Relaxed structures from a DFT study of the bcc Mo(001) / Al-terminated CsCl-type NiAl(001) junction

They can include metastable forms and reference structures, such as a clean host or a free molecule. Learned potentials proposed many of the starting structures, and made any amorphous part.

The stack (Al20Mo28Ni15), relaxed in r2SCAN under constraints:
63
Lattice="6.3526 0 0 0 6.3526 0 0 0 34" pbc="T T F"
Mo 1.588 1.588 6.5
Mo 4.764 1.588 6.5
Mo 1.588 4.764 6.5
Mo 4.764 4.764 6.5
Mo 0 0 8.067
Mo 3.176 0 8.067
Mo 0 3.176 8.067
Mo 3.176 3.176 8.067
Mo 1.588 1.588 9.634
Mo 4.764 1.588 9.634
Mo 1.588 4.764 9.634
Mo 4.764 4.764 9.634
Mo 0 0 11.172
Mo 3.176 0 11.228
Mo 0 3.176 11.23
Mo 3.176 3.176 11.172
Mo 1.595 1.598 12.768
Mo 4.773 1.58 12.768
Mo 1.579 4.773 12.768
Mo 4.757 4.755 12.768
Mo 0 0 14.232
Mo 3.176 3.176 14.232
Mo 3.176 0 14.422
Mo 0 3.177 14.444
Mo 5.083 1.226 15.939
Mo 1.952 1.905 15.939
Mo 4.401 4.448 15.939
Mo 1.27 5.127 15.939
Al 3.176 0 17.652
Al 0.554 1.231 17.985
Al 4.406 2.624 17.985
Al 1.947 3.729 17.985
Al 5.799 5.122 17.985
Ni 5.005 0.679 19.331
Ni 2.499 1.828 19.332
Ni 3.854 4.525 19.332
Ni 1.347 5.674 19.331
Ni 0 3.176 19.512
Al 3.176 0 20.826
Al 0.626 1.237 20.826
Al 4.414 2.551 20.826
Al 1.939 3.802 20.826
Al 5.727 5.116 20.826
Ni 5.078 0.645 22.276
Ni 2.532 1.902 22.276
Ni 0 3.176 22.269
Ni 3.821 4.451 22.276
Ni 1.275 5.708 22.276
Al 3.176 0 23.734
Al 0.635 1.271 23.734
Al 4.447 2.541 23.734
Al 1.906 3.812 23.734
Al 5.717 5.082 23.734
Ni 5.082 0.635 25.182
Ni 2.541 1.906 25.182
Ni 0 3.176 25.182
Ni 3.812 4.447 25.182
Ni 1.271 5.717 25.182
Al 3.176 0 26.629
Al 0.635 1.271 26.629
Al 4.447 2.541 26.629
Al 1.906 3.812 26.629
Al 5.717 5.082 26.629

The stack (Al20Mo28Ni15, net moment 3.9 μB), relaxed in r2SCAN under constraints:
63
Lattice="6.3526 0 0 0 6.3526 0 0 0 34" pbc="T T F"
Mo 1.588 1.588 6.5
Mo 4.764 1.588 6.5
Mo 1.588 4.764 6.5
Mo 4.764 4.764 6.5
Mo 0 0 8.067
Mo 3.176 0 8.067
Mo 0 3.176 8.067
Mo 3.176 3.176 8.067
Mo 1.588 1.588 9.634
Mo 4.764 1.588 9.634
Mo 1.588 4.764 9.634
Mo 4.764 4.764 9.634
Mo 0 0 11.172
Mo 3.176 0 11.232
Mo 0 3.176 11.233
Mo 3.176 3.176 11.172
Mo 1.594 1.598 12.768
Mo 4.772 1.581 12.77
Mo 1.58 4.771 12.77
Mo 4.758 4.755 12.768
Mo 0 0 14.231
Mo 3.176 3.176 14.231
Mo 3.176 0 14.429
Mo 0 3.177 14.449
Mo 5.088 1.218 15.947
Mo 1.954 1.908 15.944
Mo 4.399 4.445 15.944
Mo 1.264 5.135 15.947
Al 3.176 0 17.656
Al 0.556 1.23 17.99
Al 4.406 2.622 17.988
Al 1.947 3.731 17.988
Al 5.797 5.123 17.99
Ni 5.006 0.678 19.333
Ni 2.5 1.829 19.334
Ni 3.853 4.524 19.334
Ni 1.347 5.675 19.333
Ni 0 3.176 19.513
Al 3.176 0 20.828
Al 0.626 1.237 20.828
Al 4.414 2.551 20.827
Al 1.939 3.802 20.828
Al 5.727 5.116 20.828
Ni 5.078 0.645 22.277
Ni 2.532 1.902 22.277
Ni 0 3.176 22.27
Ni 3.821 4.451 22.277
Ni 1.275 5.708 22.277
Al 3.176 0 23.734
Al 0.635 1.271 23.734
Al 4.447 2.541 23.734
Al 1.906 3.812 23.734
Al 5.717 5.082 23.734
Ni 5.082 0.635 25.182
Ni 2.541 1.906 25.182
Ni 0 3.176 25.182
Ni 3.812 4.447 25.182
Ni 1.271 5.717 25.182
Al 3.176 0 26.629
Al 0.635 1.271 26.629
Al 4.447 2.541 26.629
Al 1.906 3.812 26.629
Al 5.717 5.082 26.629

One of the parted halves (Mo28), relaxed in r2SCAN with the first 12 atoms held:
28
Lattice="6.3526 0 0 0 6.3526 0 0 0 34" pbc="T T F"
Mo 1.588 1.588 6.5
Mo 4.764 1.588 6.5
Mo 1.588 4.764 6.5
Mo 4.764 4.764 6.5
Mo 0 0 8.067
Mo 3.176 0 8.067
Mo 0 3.176 8.067
Mo 3.176 3.176 8.067
Mo 1.588 1.588 9.634
Mo 4.764 1.588 9.634
Mo 1.588 4.764 9.634
Mo 4.764 4.764 9.634
Mo 3.176 0.001 11.201
Mo 6.351 0 11.201
Mo -0.001 3.178 11.201
Mo 3.175 3.177 11.201
Mo 1.584 1.587 12.764
Mo 4.765 1.593 12.764
Mo 1.589 4.77 12.764
Mo 4.76 4.763 12.764
Mo 3.187 0.017 14.346
Mo 0.011 3.193 14.346
Mo 3.159 3.165 14.346
Mo 6.335 6.342 14.346
Mo 1.404 1.406 15.775
Mo 4.939 1.779 15.775
Mo 4.58 4.582 15.775
Mo 1.763 4.956 15.774

One of the parted halves (Al20Ni15), relaxed in r2SCAN with the first 15 atoms held:
35
Lattice="6.3526 0 0 0 6.3526 0 0 0 34" pbc="T T F"
Al 3.176 0 23.734
Al 0.635 1.271 23.734
Al 4.447 2.541 23.734
Al 1.906 3.812 23.734
Al 5.717 5.082 23.734
Ni 5.082 0.635 25.182
Ni 2.541 1.906 25.182
Ni 0 3.176 25.182
Ni 3.812 4.447 25.182
Ni 1.271 5.717 25.182
Al 3.176 0 26.629
Al 0.635 1.271 26.629
Al 4.447 2.541 26.629
Al 1.906 3.812 26.629
Al 5.717 5.082 26.629
Al 3.174 0.001 17.975
Al 0.636 1.27 17.973
Al 4.448 2.54 17.975
Al 1.903 3.813 17.974
Al 5.721 5.081 17.974
Ni 5.083 0.634 19.331
Ni 2.54 1.907 19.332
Ni 0.001 3.176 19.336
Ni 3.812 4.447 19.326
Ni 1.27 5.718 19.34
Al 3.177 0 20.825
Al 0.635 1.271 20.826
Al 4.446 2.541 20.824
Al 1.907 3.812 20.825
Al 5.716 5.082 20.825
Ni 5.082 0.635 22.278
Ni 2.541 1.906 22.278
Ni 0 3.176 22.277
Ni 3.812 4.447 22.279
Ni 1.271 5.718 22.277
